Relaxed structures: Fm-3m NaBr(110) on P63mc ZnS(10-10) [4H polytype]

6 cells of NaBr(110) on 3 of ZnS(10-10), with [001] along [1-210]; the film is strained by −0.6% and −3.3% in the plane and +1.2% along its normal. The learned potential PET-MAD placed the film on the substrate, for up to three pairs of terminations. DFT then relaxed up to 6 Å on each side of the interface, with the rest of the substrate held and the rest of the film rigid, and the same atoms of each slab alone.

The interface (54 Br, 54 Na, 72 S and 72 Zn atoms), relaxed in r2SCAN+rVV10:
252
Lattice="11.3877 0 0 0 12.425 0 0 0 51.2" pbc="T T F"
S 3.791 0.62 6.654
S 7.587 0.62 6.654
S 11.383 0.62 6.654
Zn -0.001 2.664 7.334
Zn 3.795 2.664 7.334
Zn 7.591 2.664 7.334
Zn 1.893 12.233 7.714
Zn 5.689 12.233 7.714
Zn 9.485 12.233 7.714
S 1.896 9.954 7.785
S 5.692 9.954 7.785
S 9.488 9.954 7.785
S 1.896 3.836 7.88
S 5.692 3.836 7.88
S 9.488 3.836 7.88
Zn 1.893 6.008 8.459
Zn 5.689 6.008 8.459
Zn 9.485 6.008 8.459
Zn 3.795 9.543 8.928
Zn 7.59 9.543 8.928
Zn 11.386 9.543 8.928
S 3.792 7.029 9.037
S 7.588 7.029 9.037
S 11.384 7.029 9.037
S 1.897 0.694 10.031
S 5.692 0.694 10.031
S 9.488 0.694 10.031
Zn 1.897 2.979 10.164
Zn 5.693 2.979 10.164
Zn 9.489 2.979 10.164
S -0.001 3.869 11.174
S 3.795 3.869 11.174
S 7.591 3.869 11.174
Zn 0 6.196 11.246
Zn 3.796 6.196 11.246
Zn 7.592 6.196 11.246
S 0 10.081 11.208
S 3.795 10.081 11.208
S 7.591 10.081 11.208
Zn -0.001 12.41 11.183
Zn 3.795 12.41 11.183
Zn 7.591 12.41 11.183
S 1.898 6.989 12.288
S 5.694 6.989 12.288
S 9.49 6.989 12.288
Zn 1.898 9.319 12.288
Zn 5.694 9.319 12.288
Zn 9.49 9.319 12.288
S 0 0.776 13.384
S 3.796 0.776 13.384
S 7.592 0.776 13.384
Zn 0 3.107 13.384
Zn 3.796 3.107 13.384
Zn 7.592 3.107 13.384
S 1.898 3.886 14.479
S 5.694 3.886 14.479
S 9.49 3.886 14.479
Zn 1.898 6.209 14.479
Zn 5.694 6.209 14.479
Zn 9.49 6.209 14.479
S 1.898 10.098 14.479
S 5.694 10.098 14.479
S 9.49 10.098 14.479
Zn 1.898 12.422 14.479
Zn 5.694 12.422 14.479
Zn 9.49 12.422 14.479
S 0 6.989 15.575
S 3.796 6.989 15.575
S 7.592 6.989 15.575
Zn 0 9.319 15.575
Zn 3.796 9.319 15.575
Zn 7.592 9.319 15.575
S 1.898 0.776 16.671
S 5.694 0.776 16.671
S 9.49 0.776 16.671
Zn 1.898 3.107 16.671
Zn 5.694 3.107 16.671
Zn 9.49 3.107 16.671
S 0 3.886 17.767
S 3.796 3.886 17.767
S 7.592 3.886 17.767
Zn 0 6.209 17.767
Zn 3.796 6.209 17.767
Zn 7.592 6.209 17.767
S 0 10.098 17.767
S 3.796 10.098 17.767
S 7.592 10.098 17.767
Zn 0 12.422 17.767
Zn 3.796 12.422 17.767
Zn 7.592 12.422 17.767
S 1.898 6.989 18.863
S 5.694 6.989 18.863
S 9.49 6.989 18.863
Zn 1.898 9.319 18.863
Zn 5.694 9.319 18.863
Zn 9.49 9.319 18.863
S 0 0.776 19.958
S 3.796 0.776 19.958
S 7.592 0.776 19.958
Zn 0 3.107 19.958
Zn 3.796 3.107 19.958
Zn 7.592 3.107 19.958
Zn 1.886 0.006 21.013
Zn 5.706 0.005 21.013
S 9.49 3.868 21.034
Zn 1.852 6.18 21.038
Zn 5.742 6.18 21.038
S 9.491 10.124 21.034
Zn 9.49 0.037 21.122
S 1.9 3.865 21.078
S 5.692 3.865 21.077
Zn 9.49 6.19 21.057
S 1.94 10.103 21.066
S 5.654 10.102 21.066
S 3.797 6.958 22.044
Zn 0.018 9.268 22.026
Zn 7.575 9.268 22.025
S 7.606 6.966 22.177
S 11.374 6.966 22.175
Zn 3.797 9.244 22.192
S 1.906 0.819 23.203
S 5.69 0.818 23.203
Zn 9.492 3.22 23.279
S 9.491 0.794 23.371
Zn 1.876 3.243 23.355
Zn 5.719 3.242 23.353
Zn 3.798 12.208 23.803
Zn 3.797 6.1 24.175
S 0.003 10.145 24.231
S 7.594 10.146 24.229
Zn 0.065 0.06 24.348
Zn 7.53 0.061 24.35
Zn 0.033 6.072 24.417
Zn 7.563 6.07 24.42
S 3.798 3.784 24.518
S 7.634 3.796 24.455
S 11.348 3.798 24.456
S 3.798 10.07 24.523
Zn 9.492 9.006 24.657
Zn 1.757 9.043 25.167
Zn 5.841 9.043 25.166
S 1.986 6.859 25.364
S 5.609 6.86 25.364
S 9.492 6.973 25.504
Br 0.757 0.607 26.698
Br 6.843 0.607 26.7
Na 3.785 2.105 26.816
Na 3.811 5.443 27.224
Na 9.508 4.849 27.426
Na 9.494 0.93 27.59
Br 0.974 9.273 27.703
Br 6.636 9.272 27.701
Na 9.499 8.833 27.796
Na 3.805 9.119 27.831
Br 1.007 4.668 27.881
Br 6.62 4.677 27.882
Na 0.968 6.895 29.634
Na 6.651 6.898 29.636
Br 9.499 11.196 29.61
Br 3.81 2.707 29.657
Br 9.504 2.764 29.737
Br 3.809 7.012 29.732
Na 0.982 11.228 29.722
Br 3.805 11.227 29.719
Na 6.629 11.23 29.719
Br 9.504 6.912 29.793
Na 0.982 2.877 29.907
Na 6.637 2.879 29.903
Na 3.809 0.777 31.84
Na 3.809 4.893 31.772
Br 0.952 9.076 31.805
Na 3.808 9.094 31.817
Br 6.665 9.077 31.804
Na 9.502 9.054 31.824
Br 0.951 0.765 31.858
Br 6.667 0.766 31.856
Na 9.502 0.756 31.858
Br 0.969 4.931 31.93
Br 6.649 4.931 31.931
Na 9.503 4.895 31.856
Na 0.962 2.849 33.96
Br 3.809 2.849 33.96
Na 6.656 2.849 33.96
Br 9.503 2.849 33.96
Na 0.962 6.99 33.96
Br 3.809 6.99 33.96
Na 6.656 6.99 33.96
Br 9.503 6.99 33.96
Na 0.962 11.132 33.96
Br 3.809 11.132 33.96
Na 6.656 11.132 33.96
Br 9.503 11.132 33.96
Br 0.962 0.778 36.068
Na 3.809 0.778 36.068
Br 6.656 0.778 36.068
Na 9.503 0.778 36.068
Br 0.962 4.92 36.068
Na 3.809 4.92 36.068
Br 6.656 4.92 36.068
Na 9.503 4.92 36.068
Br 0.962 9.061 36.068
Na 3.809 9.061 36.068
Br 6.656 9.061 36.068
Na 9.503 9.061 36.068
Na 0.962 2.849 38.175
Br 3.809 2.849 38.175
Na 6.656 2.849 38.175
Br 9.503 2.849 38.175
Na 0.962 6.99 38.175
Br 3.809 6.99 38.175
Na 6.656 6.99 38.175
Br 9.503 6.99 38.175
Na 0.962 11.132 38.175
Br 3.809 11.132 38.175
Na 6.656 11.132 38.175
Br 9.503 11.132 38.175
Na 3.808 0.779 40.241
Na 9.502 0.779 40.241
Na 3.808 4.921 40.241
Na 9.502 4.921 40.241
Na 3.808 9.062 40.241
Na 9.502 9.062 40.241
Br 0.961 0.778 40.303
Br 6.655 0.778 40.303
Br 0.961 4.919 40.303
Br 6.655 4.919 40.303
Br 0.961 9.061 40.303
Br 6.655 9.061 40.303
Br 3.808 2.849 42.34
Br 9.502 2.849 42.34
Br 3.808 6.991 42.34
Br 9.502 6.991 42.34
Br 3.808 11.133 42.34
Br 9.502 11.133 42.34
Na 0.961 2.852 42.496
Na 6.655 2.852 42.496
Na 0.961 6.993 42.496
Na 6.655 6.993 42.496
Na 0.961 11.135 42.496
Na 6.655 11.135 42.496
Na 3.805 0.779 44.303
Na 9.499 0.779 44.303
Na 3.805 4.921 44.303
Na 9.499 4.921 44.303
Na 3.805 9.062 44.303
Na 9.499 9.062 44.303
Br 0.961 0.777 44.56
Br 6.655 0.777 44.56
Br 0.961 4.919 44.56
Br 6.655 4.919 44.56
Br 0.961 9.061 44.56
Br 6.655 9.061 44.56

The strained slab of Fm-3m NaBr(110) alone (54 Br and 54 Na atoms), relaxed in r2SCAN+rVV10:
108
Lattice="11.3877 0 0 0 12.425 0 0 0 30.24" pbc="T T F"
Br 0.962 0.782 6.628
Br 6.655 0.782 6.628
Br 0.962 4.924 6.628
Br 6.655 4.924 6.628
Br 0.962 9.066 6.628
Br 6.655 9.066 6.628
Na 3.806 0.787 6.882
Na 9.5 0.787 6.882
Na 3.806 4.928 6.882
Na 9.5 4.928 6.882
Na 3.806 9.07 6.882
Na 9.5 9.07 6.882
Na 0.962 2.856 8.691
Na 6.656 2.856 8.691
Na 0.962 6.998 8.691
Na 6.656 6.998 8.691
Na 0.962 11.14 8.691
Na 6.656 11.14 8.691
Br 3.808 2.857 8.847
Br 9.502 2.857 8.847
Br 3.808 6.999 8.847
Br 9.502 6.999 8.847
Br 3.808 11.14 8.847
Br 9.502 11.14 8.847
Br 0.962 0.784 10.887
Na 3.809 0.787 10.944
Br 6.656 0.784 10.887
Na 9.503 0.787 10.944
Br 0.962 4.926 10.887
Na 3.809 4.928 10.944
Br 6.656 4.926 10.887
Na 9.503 4.928 10.944
Br 0.962 9.068 10.887
Na 3.809 9.07 10.944
Br 6.656 9.068 10.887
Na 9.503 9.07 10.944
Na 0.963 2.856 13.012
Br 3.81 2.856 13.012
Na 6.657 2.856 13.012
Br 9.504 2.856 13.012
Na 0.963 6.998 13.012
Br 3.81 6.998 13.012
Na 6.657 6.998 13.012
Br 9.504 6.998 13.012
Na 0.963 11.139 13.012
Br 3.81 11.139 13.012
Na 6.657 11.139 13.012
Br 9.504 11.139 13.012
Br 0.963 0.785 15.119
Na 3.81 0.785 15.119
Br 6.657 0.785 15.119
Na 9.504 0.785 15.119
Br 0.963 4.927 15.119
Na 3.81 4.927 15.119
Br 6.657 4.927 15.119
Na 9.504 4.927 15.119
Br 0.963 9.069 15.119
Na 3.81 9.069 15.119
Br 6.657 9.069 15.119
Na 9.504 9.069 15.119
Na 0.963 2.856 17.227
Br 3.81 2.856 17.227
Na 6.657 2.856 17.227
Br 9.504 2.856 17.227
Na 0.963 6.998 17.227
Br 3.81 6.998 17.227
Na 6.657 6.998 17.227
Br 9.504 6.998 17.227
Na 0.963 11.139 17.227
Br 3.81 11.139 17.227
Na 6.657 11.139 17.227
Br 9.504 11.139 17.227
Na 3.809 0.786 19.292
Na 9.503 0.786 19.292
Na 3.809 4.928 19.292
Na 9.503 4.928 19.292
Na 3.809 9.07 19.292
Na 9.503 9.07 19.292
Br 0.963 0.785 19.354
Br 6.657 0.785 19.354
Br 0.963 4.926 19.354
Br 6.657 4.926 19.354
Br 0.963 9.068 19.354
Br 6.657 9.068 19.354
Br 3.809 2.857 21.392
Br 9.503 2.857 21.392
Br 3.809 6.998 21.392
Br 9.503 6.998 21.392
Br 3.809 11.14 21.392
Br 9.503 11.14 21.392
Na 0.962 2.859 21.548
Na 6.656 2.859 21.548
Na 0.962 7.001 21.548
Na 6.656 7.001 21.548
Na 0.962 11.143 21.548
Na 6.656 11.143 21.548
Na 3.807 0.786 23.355
Na 9.501 0.786 23.355
Na 3.807 4.928 23.355
Na 9.501 4.928 23.355
Na 3.807 9.07 23.355
Na 9.501 9.07 23.355
Br 0.962 0.785 23.612
Br 6.656 0.785 23.612
Br 0.962 4.926 23.612
Br 6.656 4.926 23.612
Br 0.962 9.068 23.612
Br 6.656 9.068 23.612
